Relaxed structures: Fm-3m Ir(100) on Pnma LaScO3(100)

6 cells of Ir(100) on 1 of LaScO3(100), with [011] along [001]; the film is strained by +4.7% and −0.6% in the plane and −1.5% along its normal. The learned potential PET-MAD placed the film on the substrate, for up to three pairs of terminations. DFT then relaxed up to 6 Å on each side of the interface, with the rest of the substrate held and the rest of the film rigid, and the same atoms of each slab alone.

The interface (Ir42La14O42Sc14), relaxed in r2SCAN+rVV10:
112
Lattice="5.6724 0 0 0 8.0829 0 0 0 46.08" pbc="T T F"
O 3.719 0.116 7.018
O 3.719 3.926 7.015
O 0.506 2.023 7.648
La 2.951 6.065 7.734
Sc 5.505 0.099 7.955
La 2.805 2.026 8.046
Sc 5.503 3.946 7.954
O 5.271 6.064 8.033
O 1.635 4.442 9.05
O 1.635 7.681 9.051
O 4.559 0.4 9.669
O 4.556 3.637 9.668
La 0.1 6.063 10.495
O 2.276 2.022 10.568
Sc 2.808 0.011 10.757
Sc 2.808 4.032 10.758
O 3.377 6.063 10.889
La 5.62 2.022 11.069
O 1.157 4.469 11.955
O 1.157 7.655 11.955
O 3.993 0.427 12.487
O 3.993 3.614 12.487
La 2.774 6.062 13.414
O 0.564 2.021 13.48
Sc 0 0 13.668
Sc 0 4.041 13.668
La 2.898 2.021 13.921
O 5.108 6.062 13.855
O 1.679 4.469 14.848
O 1.679 7.655 14.848
O 4.516 0.427 15.38
O 4.516 3.614 15.38
La 0.062 6.062 16.307
O 2.272 2.021 16.373
Sc 2.836 0 16.561
Sc 2.836 4.041 16.561
O 3.4 6.062 16.748
La 5.61 2.021 16.814
O 1.157 4.469 17.741
O 1.157 7.655 17.741
O 3.993 0.427 18.273
O 3.993 3.614 18.273
La 2.774 6.062 19.2
O 0.564 2.021 19.266
Sc 0 0 19.454
Sc 0 4.041 19.454
O 5.108 6.062 19.641
La 2.898 2.021 19.707
O 1.679 4.469 20.634
O 1.679 7.655 20.634
O 4.504 0.423 21.144
O 4.492 3.61 21.128
La 0.069 6.074 22.097
O 2.337 2.013 22.259
Sc 2.838 4.063 22.327
Sc 2.85 8.052 22.341
O 3.391 6.056 22.456
La 5.623 2.033 22.566
O 1.126 4.484 23.481
O 1.193 7.631 23.584
O 4.04 3.739 24.035
O 4.043 0.259 24.059
O 0.443 2.002 24.87
La 2.821 6.039 24.938
La 2.831 2.008 25.229
Sc 0.016 0.012 25.329
Sc 0.015 4.027 25.299
O 5.144 6.083 25.619
O 1.925 4.099 25.94
O 1.847 7.793 26.327
Ir 4.725 6.383 27.772
Ir 4.69 1.036 27.915
Ir 1.864 1.064 27.924
Ir 1.884 3.742 27.91
Ir 1.894 6.411 27.943
Ir 4.694 3.68 27.951
Ir 0.462 2.366 29.709
Ir 3.248 2.361 29.732
Ir 0.445 5.081 29.71
Ir 3.301 5.085 29.708
Ir 0.4 7.749 29.741
Ir 3.351 7.74 29.714
Ir 1.86 1.009 31.614
Ir 4.698 1.029 31.612
Ir 1.861 3.725 31.615
Ir 4.706 3.719 31.63
Ir 1.87 6.415 31.62
Ir 4.702 6.405 31.617
Ir 0.445 2.37 33.514
Ir 3.282 2.37 33.514
Ir 0.445 5.064 33.514
Ir 3.282 5.064 33.514
Ir 0.445 7.758 33.514
Ir 3.282 7.758 33.514
Ir 1.865 1.022 35.416
Ir 4.701 1.022 35.416
Ir 1.865 3.716 35.416
Ir 4.701 3.716 35.416
Ir 1.865 6.411 35.416
Ir 4.701 6.411 35.416
Ir 0.448 2.368 37.316
Ir 3.284 2.368 37.316
Ir 0.448 5.062 37.316
Ir 3.284 5.062 37.316
Ir 0.448 7.756 37.316
Ir 3.284 7.756 37.316
Ir 1.868 1.018 39.097
Ir 4.704 1.018 39.097
Ir 1.868 3.712 39.097
Ir 4.704 3.712 39.097
Ir 1.868 6.407 39.097
Ir 4.704 6.407 39.097

The strained slab of Fm-3m Ir(100) alone (Ir42), relaxed in r2SCAN+rVV10:
42
Lattice="5.6724 0 0 0 8.0829 0 0 0 25.6" pbc="T T F"
Ir 1.837 1.021 7.219
Ir 4.673 1.021 7.219
Ir 1.837 3.715 7.219
Ir 4.673 3.715 7.219
Ir 1.837 6.41 7.219
Ir 4.673 6.41 7.219
Ir 0.417 2.37 9
Ir 3.253 2.37 9
Ir 0.417 5.065 9
Ir 3.253 5.065 9
Ir 0.417 7.759 9
Ir 3.253 7.759 9
Ir 1.833 1.025 10.902
Ir 4.67 1.025 10.902
Ir 1.833 3.719 10.902
Ir 4.67 3.719 10.902
Ir 1.833 6.413 10.902
Ir 4.67 6.413 10.902
Ir 0.415 2.373 12.799
Ir 3.251 2.373 12.799
Ir 0.415 5.067 12.799
Ir 3.251 5.067 12.799
Ir 0.415 7.761 12.799
Ir 3.251 7.761 12.799
Ir 1.834 1.025 14.7
Ir 4.67 1.025 14.7
Ir 1.834 3.719 14.7
Ir 4.67 3.719 14.7
Ir 1.834 6.413 14.7
Ir 4.67 6.413 14.7
Ir 0.417 2.37 16.6
Ir 3.253 2.37 16.6
Ir 0.417 5.065 16.6
Ir 3.253 5.065 16.6
Ir 0.417 7.759 16.6
Ir 3.253 7.759 16.6
Ir 1.837 1.021 18.381
Ir 4.673 1.021 18.381
Ir 1.837 3.715 18.381
Ir 4.673 3.715 18.381
Ir 1.837 6.41 18.381
Ir 4.673 6.41 18.381
